Relaxed structures from a DFT study of the aqueous cleavage of the Si-H bond of Si(OSiH3)2(SiH3)-H (a cluster model of silicon's native oxide) by water; 3 further explicit waters

They can include metastable forms and fragments. Learned potentials proposed many of the starting structures.

The reactants' complex (18 H, 6 O and 4 Si atoms, singlet), relaxed in B3LYP-D4 in a continuum of water:
28
pbc="F F F"
Si 1.948 -1.338 -2.101
O 0.646 -0.977 -1.133
Si -0.777 -0.136 -1.115
Si -1.423 0.456 -3.297
O -0.562 1.221 -0.201
Si 0.384 2.586 -0.15
H -1.768 -0.963 -0.398
O -1.539 -2.028 2.471
O 1.081 -1.804 1.651
O 1.202 0.655 2.924
O -1.539 0.743 2.553
H 1.588 -1.064 -3.512
H 2.27 -2.77 -1.916
H 3.096 -0.497 -1.695
H -2.721 1.178 -3.241
H -0.401 1.345 -3.909
H -1.577 -0.759 -4.139
H 0.108 3.413 -1.349
H 1.813 2.2 -0.129
H 0.024 3.325 1.078
H -0.603 -2.05 2.146
H -1.649 -0.239 2.533
H 1.45 0.622 3.86
H 1.009 -1.578 0.706
H 0.22 0.763 2.917
H -2.068 -2.354 1.727
H -1.44 0.988 1.615
H 1.229 -0.938 2.102

The products' complex (18 H, 6 O and 4 Si atoms, singlet), relaxed in B3LYP-D4 in a continuum of water:
28
pbc="F F F"
Si 2.606 -0.158 -2.492
O 1.097 0.436 -2.193
Si -0.26 0.328 -1.288
Si -2.143 0.54 -2.65
O -0.304 -1.13 -0.547
Si 0.22 -2.12 0.662
H -3.358 -1.249 1.153
O 0.53 0.702 3.54
O 2.179 1.337 1.419
O -1.64 1.345 2.004
O -0.134 1.521 -0.164
H 3.609 0.643 -1.75
H 2.862 -0.062 -3.947
H 2.683 -1.574 -2.056
H -3.375 0.572 -1.818
H -2.232 -0.61 -3.589
H -2.071 1.796 -3.441
H 1.65 -1.854 0.951
H -0.583 -1.889 1.884
H 0.052 -3.52 0.21
H -0.931 1.054 2.633
H 0.592 -0.246 3.735
H 1.2 0.863 2.83
H 1.44 1.455 0.78
H -3.368 -0.826 0.52
H -2.233 0.582 1.913
H 2.675 0.574 1.083
H -0.762 1.491 0.619

An intermediate (18 H, 6 O and 4 Si atoms, singlet), relaxed in B3LYP-D4 in a continuum of water:
28
pbc="F F F"
Si -2.732 0.984 -3.015
O -2.045 0.979 -1.539
Si -0.876 -0.123 -0.746
Si 0.769 1.536 -0.999
O 0.305 -1.292 0.105
Si 0.816 -2.713 -0.55
H -1.086 -1.181 -1.785
O -0.87 0.59 3.077
O 1.246 -0.633 2.329
O -1.83 -0.153 0.666
O 3.269 0.986 2.078
H -1.719 1.103 -4.103
H -3.51 -0.261 -3.272
H -3.657 2.142 -3.12
H 0.401 2.756 -0.22
H 0.857 1.968 -2.425
H 2.158 1.175 -0.589
H 1.454 -2.504 -1.876
H -0.306 -3.673 -0.723
H 1.818 -3.302 0.373
H -1.32 0.328 2.229
H -1.363 0.146 3.785
H 0.889 -0.91 1.376
H 0.468 -0.118 2.753
H 2.036 -0.006 2.222
H -2.637 0.367 0.529
H 4.118 0.569 2.297
H 3.347 1.24 1.143

A reactant or product on its own (10 H, 3 O and 4 Si atoms, singlet), relaxed in B3LYP-D4 in a continuum of water:
17
pbc="F F F"
O 0.85 -0.223 2.228
Si -0.051 0.061 0.877
Si -2.196 0.854 1.347
O -0.203 -1.304 -0.011
Si 0.513 -2.411 -1.004
O 0.828 1.16 0.053
Si 1.292 1.816 -1.386
H 0.522 -0.866 2.875
H -2.96 -0.157 2.123
H -2.125 2.111 2.137
H -2.918 1.128 0.076
H 1.453 -1.72 -1.92
H -0.551 -3.083 -1.783
H 1.251 -3.407 -0.192
H 0.413 1.322 -2.473
H 1.187 3.29 -1.284
H 2.695 1.43 -1.663
